Relaxed point defects in Ba8In8O19 (Cm)

Each is one defect in a periodic cell, named by the atoms that it adds and removes. Nearby atoms may have rearranged, and its site needn't be the most stable one. Unless it was free, the lattice is the bulk crystal's, which may come from another functional.

In in place of one O atom (Ba24In25O56, charge -3), loosely relaxed in r2SCAN:
105
Lattice="-8.8768 0 8.4967 4.0715 8.296 8.4924 -4.0715 8.296 -8.4924" pbc="T T T"
In -6.048 8.311 -5.538
In -3.011 8.351 -5.181
Ba -4.189 5.694 -4.07
Ba -4.242 10.889 -3.998
In -6.241 8.304 -2.473
O -2.012 6.152 -2.272
O -2.015 10.485 -2.288
In -2.372 8.316 -2.235
In -2.031 3.986 -2.129
O -6.302 6.103 -2.056
O -6.312 10.522 -2.064
In -2.029 12.646 -2.125
In -10.45 8.285 -1.661
O -8.231 8.312 -1.639
O -4.35 8.324 -1.413
O -1.363 8.321 -0.291
Ba -8.273 5.978 -0.199
Ba -8.283 10.639 -0.203
Ba -4.235 5.972 -0.125
Ba -4.242 10.651 -0.103
O -2.025 4.161 0.004
O -2.047 12.472 -0.001
In -10.27 8.323 1.26
In -1.87 8.309 1.723
O -6.121 6.44 1.814
O -6.147 10.187 1.814
O -1.992 1.883 1.919
O -1.987 14.733 1.936
In -6.473 4.141 2.11
In -2.145 4.081 2.088
O -2.478 6.404 2.146
O -2.509 10.203 2.143
O -8.667 12.271 2.149
O 0 12.293 2.13
In -6.492 12.489 2.116
In -2.159 12.526 2.084
O -4.328 3.941 2.161
O 0.045 4.248 2.16
O -8.631 4.326 2.159
O -4.342 12.678 2.164
O -11.037 6.455 2.32
O -8.588 8.31 2.532
In -6.531 8.31 2.667
O -0.074 8.305 2.79
Ba -4.308 5.914 4.057
Ba -4.309 10.701 4.067
O -2.234 4.182 4.2
O -6.536 4.315 4.226
Ba -8.912 6.046 4.246
Ba -0.184 6.083 4.21
Ba -0.166 10.548 4.172
O -6.564 12.288 4.222
O -2.236 12.437 4.197
Ba -8.868 10.609 4.296
Ba -4.351 2.252 4.383
Ba -4.304 14.357 4.374
O -2.212 6.522 5.834
In -6.293 8.311 5.777
In 2.454 8.313 5.762
O -2.181 10.098 5.809
O -6.374 1.981 6.116
O -6.321 14.613 6.065
O -8.742 3.984 6.391
In -6.599 4.217 6.368
O -4.457 4.42 6.393
In -2.29 4.385 6.382
O -0.133 4.371 6.428
O -7.021 6.472 6.449
O -7.048 10.152 6.419
O -4.439 12.185 6.384
In -2.271 12.236 6.375
O -0.118 12.233 6.431
In -6.579 12.405 6.367
O -8.739 12.655 6.407
O 1.777 6.554 6.588
In -2.569 8.323 6.656
O 1.873 10.075 6.655
O -4.6 8.333 7.045
Ba -8.879 6.033 8.325
Ba -8.856 10.61 8.362
Ba -8.868 2.215 8.486
O -6.643 4.018 8.513
O -2.349 4.478 8.514
Ba -4.587 6.095 8.534
O -1.595 8.309 8.465
O -2.335 12.145 8.508
O -6.614 12.581 8.487
Ba -0.017 6.14 8.567
Ba -0.018 10.48 8.571
Ba -4.62 10.56 8.591
Ba -8.837 14.403 8.559
O -6.541 6.581 10.253
O -6.544 10.141 10.331
In -2.03 8.305 10.509
In -6.697 4.441 10.586
In -6.721 12.428 10.595
O -2.852 6.465 10.802
O -2.817 10.156 10.81
In -6.839 8.345 11.296
O -0.18 8.306 11.38
O -6.744 4.438 12.699
O -6.765 12.178 12.714
Ba -4.419 10.645 12.792
Ba -4.373 6.035 12.869
O -4.481 8.238 15.016

In in place of one O atom (Ba24In25O56, charge +2, atomic moments summing to 0.7 μB), loosely relaxed in r2SCAN:
105
Lattice="-8.8768 0 8.4967 4.0715 8.296 8.4924 -4.0715 8.296 -8.4924" pbc="T T T"
In -6.285 8.259 -5.702
Ba -4.007 5.792 -4.379
Ba -4.113 10.785 -4.276
In -5.863 8.188 -2.794
O -1.789 6.383 -2.584
O -1.946 10.292 -2.478
O -6.327 10.215 -2.391
In -2.07 4.143 -2.192
O -4.16 12.411 -2.157
In -2.014 12.576 -2.156
O -4.229 4.34 -2.121
In -2.207 8.303 -2.006
O -6.775 6.52 -1.938
In -10.778 8.366 -1.781
O -4.217 8.262 -1.506
Ba -7.83 10.306 -0.418
Ba -0.348 2.2 -0.135
O -2.073 4.278 -0.069
O -1.244 8.293 -0.146
Ba -4.119 10.589 -0.052
Ba -4.399 6.079 0.036
O -2.033 12.362 -0.044
Ba -8.624 6.105 0.119
O -9.884 8.659 0.092
In -10.323 10.323 1.339
O -6.181 10.076 1.818
O -1.873 14.756 1.821
O -6.343 6.475 1.948
In -1.806 8.302 1.854
O -8.799 11.878 1.931
O -1.947 1.87 1.961
In -2.165 4.221 2.044
O -4.323 4.033 2.077
In -6.475 4.168 2.075
O 0.019 4.388 2.122
O -10.975 6.213 2.13
O -0.006 12.247 2.127
In -6.471 12.335 2.057
In -2.147 12.492 2.074
O -4.318 12.589 2.131
O -8.609 4.22 2.153
O -2.583 6.456 2.204
O -2.481 10.195 2.213
In -10.814 8.102 2.85
In -6.614 8.319 2.875
O -0.031 8.301 2.916
O -8.728 8.334 3.059
Ba -4.359 2.312 4.143
Ba -4.232 10.677 4.15
O -6.46 4.226 4.215
O -2.19 4.154 4.155
Ba -4.318 5.906 4.165
O -6.598 12.346 4.181
O -2.223 12.615 4.213
Ba -8.632 5.877 4.273
Ba -0.195 6.082 4.318
Ba -0.181 10.594 4.279
Ba -4.461 14.27 4.317
Ba -8.723 10.646 4.437
In 2.346 8.316 5.773
O -6.33 1.866 5.864
In -6.24 8.264 5.863
O -2.194 6.422 5.994
O -2.121 10.241 6.017
O -6.378 14.716 6.166
In -2.218 4.221 6.282
O -4.457 12.274 6.319
O -8.738 3.962 6.357
In -6.547 4.022 6.367
O -4.391 4.161 6.414
In -6.566 12.384 6.381
O -8.73 12.632 6.384
In -2.325 12.565 6.357
O -6.787 6.315 6.51
O 1.689 6.487 6.473
O -6.945 10.134 6.478
O 1.68 10.142 6.533
In -2.452 8.339 6.628
O -4.485 8.301 6.994
Ba -8.774 6.026 8.28
O -2.246 4.214 8.437
Ba -4.459 6.015 8.379
O -1.477 8.265 8.446
Ba -8.736 10.576 8.443
Ba -0.21 10.624 8.414
Ba -0.043 6.042 8.477
Ba -4.542 10.565 8.497
O -2.359 12.378 8.457
O -6.602 12.517 8.474
Ba -8.794 14.335 8.526
O -6.757 3.695 8.556
O -6.416 6.642 10.139
O -6.476 10.107 10.319
In -2.062 8.227 10.43
In -6.748 4.653 10.611
In -6.695 12.306 10.589
O -2.846 6.337 10.71
O -2.709 10.142 10.697
In -6.814 8.34 11.304
O -0.252 8.221 11.433
Ba -4.441 10.621 12.641
O -6.665 4.43 12.681
O -6.759 12.196 12.716
Ba -4.378 6.038 12.847
O -4.706 8.29 15.316

In in place of one O atom (Ba24In25O56, charge -2, atomic moments summing to 0.6 μB), relaxed in r2SCAN:
105
Lattice="-8.8768 0 8.4967 4.0715 8.296 8.4924 -4.0715 8.296 -8.4924" pbc="T T T"
In -6.122 8.317 -5.545
In -2.86 8.346 -5.079
Ba -4.187 5.712 -4.098
Ba -4.249 10.9 -4.017
In -6.23 8.306 -2.423
O -2.001 6.181 -2.266
O -2.012 10.454 -2.296
In -2.376 8.315 -2.162
In -2.032 4.006 -2.134
O -6.303 6.133 -2.098
O -6.319 10.489 -2.095
In -2.033 12.625 -2.132
In -10.462 8.288 -1.712
O -8.248 8.309 -1.685
O -4.355 8.322 -1.373
O -1.346 8.323 -0.262
Ba -8.27 5.963 -0.217
Ba -8.298 10.634 -0.192
Ba -4.243 5.964 -0.102
Ba -4.248 10.658 -0.084
O -2.031 4.161 0
O -2.047 12.472 -0.007
In -10.301 8.242 1.207
In -1.864 8.309 1.747
O -6.158 6.455 1.817
O -6.166 10.181 1.82
O -1.959 1.864 1.91
O -1.947 14.761 1.924
In -2.144 4.082 2.084
In -6.473 4.151 2.106
O -2.513 10.201 2.146
O 0.001 12.296 2.129
In -6.489 12.48 2.113
In -2.155 12.528 2.079
O -4.327 3.948 2.153
O -8.629 4.329 2.155
O 0.045 4.252 2.158
O -2.483 6.406 2.15
O -8.67 12.273 2.154
O -4.335 12.677 2.154
O -11.048 6.456 2.345
O -8.655 8.346 2.525
In -6.582 8.316 2.677
O -0.065 8.303 2.803
Ba -4.307 5.925 4.063
Ba -4.302 10.691 4.071
O -2.244 4.18 4.198
O -6.532 4.317 4.226
Ba -0.18 6.083 4.22
Ba -0.152 10.547 4.179
O -6.553 12.29 4.222
O -2.234 12.443 4.191
Ba -8.889 6.033 4.259
Ba -8.848 10.622 4.307
Ba -4.38 2.275 4.39
Ba -4.333 14.336 4.376
In -6.3 8.31 5.785
In 2.46 8.313 5.766
O -2.164 10.106 5.823
O -2.203 6.512 5.856
O -6.397 1.984 6.118
O -6.347 14.611 6.066
O -8.744 4 6.382
In -6.601 4.22 6.374
O -0.135 4.349 6.425
O -4.456 4.404 6.394
In -2.292 4.368 6.376
O -7.036 10.157 6.432
O -4.434 12.199 6.379
In -2.266 12.248 6.362
O -0.118 12.267 6.416
In -6.582 12.399 6.369
O -8.745 12.64 6.395
O -7.007 6.466 6.464
O 1.777 6.54 6.563
O 1.859 10.087 6.627
In -2.555 8.325 6.657
O -4.589 8.334 7.024
Ba -8.873 6.032 8.337
Ba -8.844 10.608 8.376
Ba -8.88 2.222 8.456
O -6.637 3.99 8.519
O -2.349 4.441 8.506
Ba -4.576 6.096 8.524
Ba -0.022 6.129 8.543
O -1.582 8.309 8.471
Ba -0.022 10.495 8.547
O -2.33 12.176 8.496
O -6.611 12.598 8.486
Ba -8.852 14.392 8.527
Ba -4.614 10.559 8.584
O -6.523 6.584 10.256
O -6.535 10.145 10.335
In -2.028 8.306 10.509
In -6.699 4.454 10.581
In -6.719 12.424 10.592
O -2.827 6.455 10.8
O -2.8 10.163 10.806
In -6.831 8.346 11.299
O -0.189 8.307 11.422
O -6.748 4.405 12.693
O -6.761 12.202 12.713
Ba -4.384 6.022 12.849
Ba -4.43 10.653 12.778
O -4.491 8.244 15.07

O in place of one Ba atom (Ba23In24O58, charge +2), loosely relaxed in r2SCAN:
105
Lattice="-8.8768 0 8.4967 4.0715 8.296 8.4924 -4.0715 8.296 -8.4924" pbc="T T T"
In -6.216 8.204 -5.604
Ba -3.988 5.881 -4.252
Ba -3.929 10.764 -4.262
In -5.869 8.342 -2.586
O -1.788 6.405 -2.426
O -1.785 10.269 -2.324
In -1.981 4.061 -2.151
In -1.997 12.618 -2.152
O -4.168 4.246 -2.139
O -4.156 12.413 -2.133
O -6.553 6.462 -2.024
O -6.55 10.196 -1.97
In -10.807 8.359 -1.851
In -2.014 8.312 -1.768
O -4.086 8.331 -1.435
Ba -8.514 6.003 -0.161
Ba -4.336 5.996 -0.061
Ba -8.519 10.659 -0.15
O -2.173 4.336 -0.033
O -9.855 8.322 0.004
O -0.718 8.26 -0.02
Ba -4.28 10.678 -0.044
O -2.041 12.512 -0.023
Ba -0.037 14.424 0.218
O -1.716 1.082 1.169
In -1.72 8.324 1.834
O -8.611 4.311 2.047
O -6.169 6.437 1.968
In -10.455 8.376 1.978
O -6.129 10.165 1.951
O -4.253 3.962 2.119
In -6.443 4.066 2.093
In -2.125 4.412 2.063
O -2.499 10.181 2.099
O -8.604 12.318 2.077
O 0.036 12.315 2.083
In -2.145 12.435 2.122
In -6.462 12.527 2.101
O -4.314 12.59 2.135
O 0.005 4.414 2.208
O -2.62 6.547 2.202
In -6.763 8.31 2.154
O -1.853 14.584 2.23
O -11.142 6.484 2.273
O -10.926 10.253 2.515
O -8.594 8.327 3.023
O -0.004 8.317 3.031
O -2.164 3.988 4.15
O -6.477 4.235 4.191
Ba -8.742 5.936 4.227
Ba -4.362 5.954 4.212
Ba -0.129 10.63 4.249
Ba -4.292 10.667 4.172
O -6.497 12.363 4.221
O -2.238 12.457 4.242
Ba -4.358 2.314 4.277
Ba -0.071 6.059 4.34
Ba -8.752 10.716 4.266
Ba -4.365 14.29 4.277
O -2.2 6.415 5.934
O -2.174 10.168 5.956
O -6.191 1.92 6.06
O 1.64 10.224 6.145
O -6.225 14.749 6.11
O -8.717 4.026 6.221
O -6.866 6.432 6.202
In -6.584 4.04 6.322
In -2.245 4.177 6.321
O -4.401 4.304 6.327
In -6.58 12.583 6.327
O 1.715 6.54 6.362
O -6.934 10.227 6.353
O -4.425 12.316 6.373
In -2.25 12.418 6.35
O -8.729 12.751 6.384
In -6.466 8.326 6.493
In -2.456 8.294 6.645
In 2.417 8.445 6.617
O -4.514 8.321 7.099
Ba -8.747 5.676 8.306
Ba -8.799 10.818 8.338
O -6.474 4.204 8.43
Ba 0.044 10.541 8.42
O -2.267 4.317 8.461
Ba -4.437 5.988 8.524
Ba -0.009 6.108 8.52
O -1.49 8.321 8.45
Ba -4.462 10.644 8.514
O -2.275 12.319 8.471
O -6.625 12.595 8.45
O 2.006 8.279 8.684
O -6.449 10.149 10.32
O -6.384 6.482 10.397
In -6.727 4.1 10.533
In -7.152 8.3 10.453
In -1.995 8.324 10.452
In -6.69 12.477 10.564
O -2.72 6.454 10.789
O -2.782 10.166 10.775
O -0.167 8.328 11.422
O -6.723 4.356 12.698
Ba -4.57 6.075 12.693
Ba -4.581 10.571 12.724
O -6.748 12.347 12.668
O -4.57 8.298 14.316

O in place of one Ba atom (Ba23In24O58, charge +4), loosely relaxed in r2SCAN:
105
Lattice="-8.8768 0 8.4967 4.0715 8.296 8.4924 -4.0715 8.296 -8.4924" pbc="T T T"
Ba -4.092 10.532 -4.447
Ba -4.08 5.99 -4.331
O -1.946 6.492 -2.458
O -1.882 10.234 -2.444
O -4.47 11.98 -2.383
In -2.044 4.241 -2.179
O -4.188 4.328 -2.158
O -6.825 10.156 -2.157
In -1.919 12.517 -2.157
O -6.575 6.457 -2.118
In -6.081 8.362 -1.917
In -10.797 8.303 -1.749
In -2.171 8.375 -1.705
O -4.2 8.433 -1.114
Ba -8.526 5.899 -0.116
Ba -8.591 10.713 -0.095
Ba -0.006 2.353 0.034
O -6.39 4.135 -0.04
O -2.08 4.287 -0.042
Ba -4.251 6.002 0.043
O -9.592 8.284 -0.031
O -0.966 8.304 0.008
O -1.816 12.336 -0.03
Ba -4.221 10.972 0.052
O -2.08 1.723 1.703
O -6.203 6.458 1.927
In -10.372 8.295 1.901
In -1.801 8.331 1.931
O -6.115 10.191 1.975
In -2.163 12.579 2.049
O -1.758 14.79 2.023
O -4.354 4.048 2.1
In -6.483 4.115 2.087
In -2.202 4.143 2.089
O -0.048 4.201 2.146
O -8.63 4.291 2.127
In -6.759 8.343 2.101
In -6.439 12.594 2.067
O -11.084 6.431 2.247
O -2.514 6.445 2.191
O -11.156 10.141 2.166
O -2.449 10.22 2.25
O -8.654 12.301 2.16
O 0.037 12.339 2.163
O -4.305 12.586 2.236
O -8.588 8.328 3.005
O -0.028 8.294 3.089
Ba -4.336 5.947 4.123
Ba -4.274 10.679 4.133
O -2.331 4.015 4.181
O -6.588 4.248 4.194
O -10.911 12.423 4.225
O -6.508 12.364 4.19
O -2.18 12.538 4.215
Ba -4.459 2.292 4.25
Ba -0.148 5.937 4.316
Ba -8.768 6.02 4.284
Ba -8.722 10.628 4.291
Ba -0.144 10.649 4.273
Ba -4.378 14.28 4.308
O 2.164 6.565 5.667
O -2.321 6.441 5.896
O -6.525 1.893 6.029
O -6.421 14.712 6.071
O -2.01 10.111 6.241
In -6.638 4.135 6.32
O -4.535 4.303 6.339
In -2.42 4.284 6.349
O -6.769 10.147 6.325
In -2.251 12.417 6.325
In -6.543 12.477 6.308
O -8.671 12.557 6.341
O -8.775 4.085 6.354
O -6.878 6.475 6.355
O 1.771 10.224 6.373
O -4.398 12.316 6.351
In 2.307 8.333 6.466
In -6.137 8.292 6.557
O 0.188 4.889 6.794
In -2.14 8.173 6.911
O -4.262 8.279 7.404
Ba -8.794 5.912 8.428
Ba -8.724 10.679 8.408
Ba -0.139 10.756 8.358
O -6.677 4.08 8.47
O -2.478 4.155 8.457
Ba -4.458 10.654 8.542
O -6.587 12.498 8.462
Ba -4.555 5.924 8.582
O -0.764 8.196 8.614
Ba -8.757 14.258 8.583
In 1.198 8.127 10.151
O -6.531 6.403 10.395
In -1.974 8.239 10.371
O -6.394 10.117 10.483
In -6.738 4.095 10.614
O -2.726 10.13 10.625
In -6.705 12.478 10.608
O -2.896 6.476 10.691
In -7.067 8.273 10.736
O -0.279 8.259 11.585
Ba -4.551 5.938 12.681
Ba -4.538 10.667 12.658
O -6.742 12.352 12.713
O -4.682 8.307 15.816

O in place of one Ba atom (Ba23In24O58, charge -2), loosely relaxed in r2SCAN:
105
Lattice="-8.8768 0 8.4967 4.0715 8.296 8.4924 -4.0715 8.296 -8.4924" pbc="T T T"
In -6.275 8.32 -5.64
Ba -3.929 5.872 -4.326
Ba -3.923 10.667 -4.278
O -2.004 7.682 -3.865
In -5.919 8.262 -2.623
O -1.854 10.403 -2.258
In -1.954 3.702 -2.189
O -4.16 4.133 -2.141
O -4.211 12.304 -2.096
In -2.023 12.564 -2.124
In -2.152 8.381 -1.963
O -6.601 6.398 -1.941
O -6.66 10.08 -1.924
In -10.816 8.309 -1.739
O -4.161 8.257 -1.44
O -2.049 5.626 -1.032
O -1.059 8.231 -0.213
O -2.102 4.396 -0.114
Ba -8.559 6.034 0.007
Ba -4.413 5.996 0.034
Ba -4.26 10.571 0.005
O -2.038 12.461 0
Ba -8.522 10.477 0.064
O -10.043 8.279 0.169
In -1.78 8.218 1.757
O -2.137 1.88 1.938
O -6.112 10.107 1.917
O -1.819 14.801 1.923
O -6.221 6.405 1.972
O -4.265 3.99 2.108
In -6.442 4.148 2.106
In -2.091 4.059 2.131
O -11.1 6.269 2.107
O -2.459 10.123 2.131
O 0.021 12.249 2.119
In -6.444 12.371 2.118
In -2.113 12.534 2.085
O -4.278 12.604 2.144
O -8.596 4.259 2.16
O 0.006 4.328 2.23
O -2.52 6.376 2.223
O -8.581 12.228 2.178
In -10.501 8.231 2.283
O -10.896 10.219 2.543
O -0.044 8.24 2.868
O -8.508 8.274 2.856
In -6.457 8.279 2.862
Ba -4.215 10.668 4.119
O -6.454 4.191 4.225
Ba -4.255 5.839 4.196
Ba -0.187 10.557 4.204
O -6.466 12.306 4.244
O -2.185 12.541 4.209
Ba -4.373 2.28 4.279
O -2.185 3.988 4.257
Ba -8.744 5.961 4.291
Ba -0.169 5.968 4.308
Ba -8.796 10.559 4.337
Ba -4.393 14.247 4.359
In 2.305 8.214 5.686
In -6.2 8.269 5.867
O -2.149 10.122 5.922
O -6.315 1.843 5.976
O -2.152 6.356 6.034
O -8.735 3.988 6.239
O -6.197 14.67 6.204
In -6.588 4.039 6.385
In -2.286 4.039 6.386
O -4.42 4.229 6.373
O -6.908 6.386 6.419
O 1.539 9.975 6.428
O -4.386 12.217 6.373
In -6.545 12.394 6.367
In -2.24 12.412 6.361
O -8.704 12.651 6.406
O 1.602 6.454 6.514
O -6.919 10.127 6.488
In -2.466 8.259 6.655
O -4.492 8.261 7.094
Ba -8.76 10.625 8.402
O -6.451 4.07 8.491
O -2.277 4.233 8.501
Ba -8.554 5.856 8.496
Ba -4.512 5.953 8.528
Ba -0.118 5.989 8.454
O -1.459 8.29 8.469
Ba -4.542 10.541 8.531
Ba -0.073 10.522 8.485
O -2.29 12.251 8.485
O -6.577 12.471 8.476
Ba -8.801 14.402 8.499
O -6.423 6.433 10.351
O -6.446 10.094 10.401
In -2.013 8.249 10.469
In -6.699 4.076 10.595
In -6.684 12.346 10.587
O -2.728 6.375 10.765
O -2.699 10.141 10.752
In -6.822 8.241 11.284
O -0.237 8.218 11.519
O -6.734 4.374 12.73
Ba -4.45 5.919 12.735
Ba -4.41 10.574 12.689
O -6.744 12.305 12.723
O -4.634 7.954 14.805

O in place of one Ba atom (Ba23In24O58, charge -4), loosely relaxed in r2SCAN:
105
Lattice="-8.8768 0 8.4967 4.0715 8.296 8.4924 -4.0715 8.296 -8.4924" pbc="T T T"
In -6.265 8.18 -5.513
Ba -3.794 5.881 -4.275
Ba -3.805 10.576 -4.326
O -2.669 8.232 -4.249
In -5.926 8.219 -2.588
O -1.743 6.186 -2.297
O -1.746 10.295 -2.262
O -4.159 4.208 -2.089
In -2.17 8.228 -2.116
O -4.18 12.215 -2.093
In -1.995 12.498 -2.117
In -1.952 3.962 -2.038
O -6.698 10.049 -1.922
O -6.67 6.401 -1.847
In -10.822 8.288 -1.712
O -4.176 8.266 -1.447
O -1.191 8.218 -0.15
Ba -4.22 10.507 0.027
O -6.309 12.491 0.004
O -2.017 12.452 -0.011
O -2.168 4.326 0.069
Ba -8.574 6.012 0.106
Ba -4.299 6.042 0.099
Ba -8.584 10.495 0.111
O -10.085 8.248 0.209
In -1.809 8.404 1.813
O -2.023 1.637 1.941
O -6.37 6.339 1.92
O -6.139 10.074 1.937
O -1.825 14.764 1.879
In -2.019 3.728 2.062
In -6.433 4.08 2.117
O 0.061 12.294 2.102
In -6.423 12.38 2.118
In -2.081 12.553 2.111
O -4.248 3.939 2.164
O -8.586 4.115 2.163
O -0.001 4.381 2.211
O -10.902 6.203 2.161
O -2.345 10.358 2.174
O -8.548 12.321 2.162
O -4.276 12.614 2.171
O -3.308 7.199 2.332
In -10.539 8.273 2.328
O -10.74 10.348 2.371
In -6.457 8.212 2.846
O -0.124 8.194 2.982
O -8.547 8.26 3.027
Ba -4.159 10.628 4.121
O -2.167 3.966 4.202
O -6.466 4.158 4.246
Ba -4.247 5.794 4.199
Ba -4.382 2.24 4.32
Ba -8.742 5.884 4.287
Ba -0.148 5.898 4.341
Ba -8.75 10.602 4.289
Ba -0.123 10.618 4.257
O -6.45 12.296 4.257
O -2.166 12.607 4.26
Ba -4.409 14.213 4.405
In 2.269 8.248 5.746
In -6.185 8.249 5.813
O -2.083 10.114 5.947
O -6.29 1.827 6.041
O -2.117 6.301 6.072
O -6.225 14.645 6.232
O -8.694 3.943 6.314
In -2.259 3.962 6.38
In -6.568 4.063 6.4
O -4.389 4.186 6.413
O -6.864 6.377 6.431
O 1.603 10.071 6.425
O -4.374 12.172 6.383
In -6.529 12.346 6.381
In -2.232 12.475 6.404
O -8.687 12.641 6.415
O 1.593 6.439 6.499
O -6.904 10.095 6.492
In -2.42 8.233 6.627
O -4.454 8.252 7.026
Ba -8.732 5.845 8.366
Ba -0.044 10.53 8.429
Ba -8.764 10.564 8.384
O -6.436 4.141 8.481
Ba -4.506 5.97 8.517
Ba -0.097 5.95 8.455
O -1.439 8.26 8.466
Ba -4.535 10.492 8.538
O -2.28 12.181 8.504
O -6.564 12.429 8.482
Ba -8.725 14.344 8.546
O -6.46 6.449 10.341
O -6.547 10.023 10.324
In -1.979 8.236 10.469
In -6.703 4.176 10.57
In -6.663 12.278 10.612
O -2.725 6.374 10.77
O -2.722 10.089 10.809
In -6.882 8.226 11.319
O -0.245 8.18 11.576
O -6.709 4.377 12.747
Ba -4.439 5.933 12.759
Ba -4.446 10.55 12.798
O -6.713 12.152 12.755
O -4.635 7.96 14.765

O in place of one Ba atom (Ba23In24O58, charge +5, atomic moments summing to 0.9 μB), loosely relaxed in r2SCAN:
105
Lattice="-8.8768 0 8.4967 4.0715 8.296 8.4924 -4.0715 8.296 -8.4924" pbc="T T T"
Ba -4.071 10.537 -4.429
Ba -4.087 6.011 -4.337
O -1.942 6.488 -2.464
O -1.906 10.246 -2.468
O -4.416 12.124 -2.255
In -2.048 4.234 -2.19
O -4.186 4.332 -2.161
In -1.849 12.504 -2.207
O -6.587 6.459 -2.116
O -6.765 10.194 -2.114
In -6.092 8.361 -1.923
In -10.798 8.305 -1.763
In -2.173 8.375 -1.731
O -4.196 8.417 -1.145
Ba -8.517 5.893 -0.102
Ba -8.605 10.713 -0.072
O -1.935 12.35 -0.085
Ba -0.005 2.341 0.024
O -6.367 4.142 -0.029
O -2.076 4.274 -0.046
Ba -4.235 6.001 0.044
O -9.617 8.279 -0.033
O -0.98 8.314 -0.011
Ba -4.272 10.844 0.141
O -2.059 1.727 1.727
O -6.181 6.445 1.941
In -10.4 8.289 1.897
In -1.816 8.331 1.91
O -6.159 10.18 2.013
In -2.187 12.589 2.05
O -1.765 14.777 2.001
O -4.32 4.047 2.147
In -6.472 4.109 2.091
In -2.184 4.129 2.096
O -0.044 4.209 2.145
O -8.629 4.285 2.127
In -6.771 8.318 2.114
O -0.002 12.329 2.096
In -6.441 12.616 2.075
O -11.109 6.422 2.232
O -2.486 6.432 2.213
O -11.157 10.146 2.17
O -2.492 10.214 2.211
O -8.663 12.317 2.173
O -4.311 12.563 2.239
O -8.609 8.311 2.988
O -0.034 8.311 3.046
Ba -4.331 5.966 4.13
O -2.22 3.999 4.236
O 2.005 4.142 4.213
O -6.575 4.241 4.191
Ba -4.272 10.656 4.154
O -6.504 12.377 4.191
O -2.182 12.533 4.217
Ba -4.446 2.289 4.266
Ba -8.772 6.005 4.279
Ba -0.14 5.972 4.25
Ba -8.685 10.62 4.265
Ba -0.157 10.659 4.258
Ba -4.374 14.289 4.311
O 2.14 6.501 5.739
O -2.237 6.42 5.927
O -6.511 1.898 6.029
O -6.422 14.713 6.062
O -2.006 10.109 6.234
O -8.785 4.073 6.337
In -6.648 4.132 6.316
O -4.548 4.323 6.338
O -6.889 6.473 6.349
O -6.766 10.147 6.329
O 1.752 10.202 6.346
In -2.242 12.419 6.333
O -8.643 12.548 6.343
In -6.523 12.48 6.308
In -2.462 4.283 6.382
O -4.384 12.313 6.357
In 2.285 8.309 6.471
In -6.141 8.288 6.553
In -2.13 8.176 6.912
O 0.231 4.89 6.951
O -4.253 8.265 7.371
Ba -8.808 5.906 8.412
Ba -8.725 10.69 8.396
Ba -0.135 10.768 8.362
O -6.682 4.089 8.465
O -2.479 4.137 8.474
Ba -4.441 10.641 8.54
O -6.587 12.504 8.454
Ba -4.568 5.941 8.599
O -0.751 8.206 8.614
Ba -8.751 14.283 8.573
In 1.199 8.136 10.157
O -6.539 6.406 10.423
In -1.966 8.247 10.364
O -6.422 10.135 10.431
In -6.742 4.095 10.602
O -2.717 10.137 10.619
In -6.714 12.481 10.587
O -2.893 6.486 10.684
In -7.075 8.287 10.687
O -0.276 8.265 11.582
Ba -4.547 10.653 12.645
Ba -4.535 5.975 12.679
O -6.779 12.353 12.69
O -4.687 8.308 15.773

O in place of one In atom (Ba24In23O58, charge +1), loosely relaxed in r2SCAN:
105
Lattice="-8.8768 0 8.4967 4.0715 8.296 8.4924 -4.0715 8.296 -8.4924" pbc="T T T"
In -6.284 8.278 -5.662
Ba -3.954 5.903 -4.327
Ba -3.982 10.689 -4.344
In -5.932 8.276 -2.656
O -1.745 6.425 -2.592
O -1.835 10.196 -2.521
In -2.004 4.162 -2.194
O -4.169 4.304 -2.16
In -2.031 12.481 -2.17
O -4.194 12.28 -2.117
O -6.644 6.425 -1.992
O -6.645 10.131 -1.994
In -10.827 8.273 -1.874
In -2.166 8.284 -1.863
O -4.2 8.272 -1.445
O -2.022 4.255 -0.058
O -9.831 8.252 -0.066
O -1.095 8.303 -0.069
Ba -8.541 10.61 -0.13
Ba -4.346 10.56 0.005
O -2.078 12.315 -0.037
O -6.376 12.459 -0.007
Ba -0.029 14.342 0.018
Ba -4.384 5.997 0.086
Ba -8.285 6.077 0.108
O -7.317 8.92 1.745
O -1.826 1.784 1.873
In -1.77 8.282 1.907
In -10.402 8.355 1.894
O -1.968 14.728 1.882
O -6.233 6.128 1.977
O -4.243 3.846 2.116
In -6.412 4.054 2.069
In -2.134 4.09 2.074
O -8.633 4.193 2.125
O 0.015 4.304 2.112
O -8.629 12.342 2.112
O 0.012 12.346 2.106
In -2.165 12.443 2.086
In -6.49 12.517 2.108
O -4.355 12.487 2.138
O -2.534 6.408 2.209
O -11.043 10.222 2.245
O -2.549 10.152 2.2
O -10.947 6.481 2.353
O -6.514 9.987 2.36
O -8.303 8.436 2.688
O -0.047 8.282 3.047
Ba -4.41 5.935 4.059
Ba -8.574 6.022 4.096
O -2.178 4.013 4.204
O -6.507 4.175 4.235
Ba -4.318 10.609 4.197
O -6.515 12.324 4.221
O -2.201 12.537 4.197
Ba -4.396 2.306 4.306
Ba -0.177 5.977 4.298
Ba -0.122 10.617 4.273
Ba -8.697 10.652 4.254
Ba -4.377 14.254 4.286
In 2.395 8.287 5.793
O -2.165 10.151 5.913
O -6.445 14.724 5.857
O -6.394 1.888 6.054
O -2.153 6.371 6.051
O -8.727 4.033 6.338
In -6.578 4.104 6.331
In -2.286 4.109 6.326
O -6.887 6.441 6.276
O -4.438 12.297 6.349
In -2.266 12.46 6.326
O -4.437 4.307 6.355
O -6.922 10.196 6.376
O 1.772 10.167 6.428
O -8.739 12.614 6.366
In -6.559 12.564 6.36
O 1.714 6.438 6.485
In -6.374 8.319 6.502
In -2.409 8.286 6.653
O -4.46 8.311 7.141
O -6.624 4.067 8.439
Ba -8.761 5.945 8.399
Ba -0.075 5.971 8.421
O -1.366 8.296 8.442
Ba -0.014 10.588 8.379
Ba -8.761 10.666 8.427
O -2.263 12.186 8.409
Ba -8.876 2.266 8.462
Ba -4.482 5.967 8.522
Ba -4.507 10.658 8.544
O -6.617 12.662 8.459
O -6.508 6.505 10.261
O -6.587 10.101 10.256
In -1.976 8.301 10.424
In -6.707 4.248 10.56
In -6.693 12.385 10.558
O -2.738 6.421 10.69
O -2.782 10.138 10.745
In -6.828 8.298 11.277
O -0.236 8.29 11.527
O -6.745 4.327 12.689
Ba -4.507 5.953 12.663
Ba -4.516 10.667 12.686
O -6.747 12.286 12.671
O -4.726 8.279 15.464
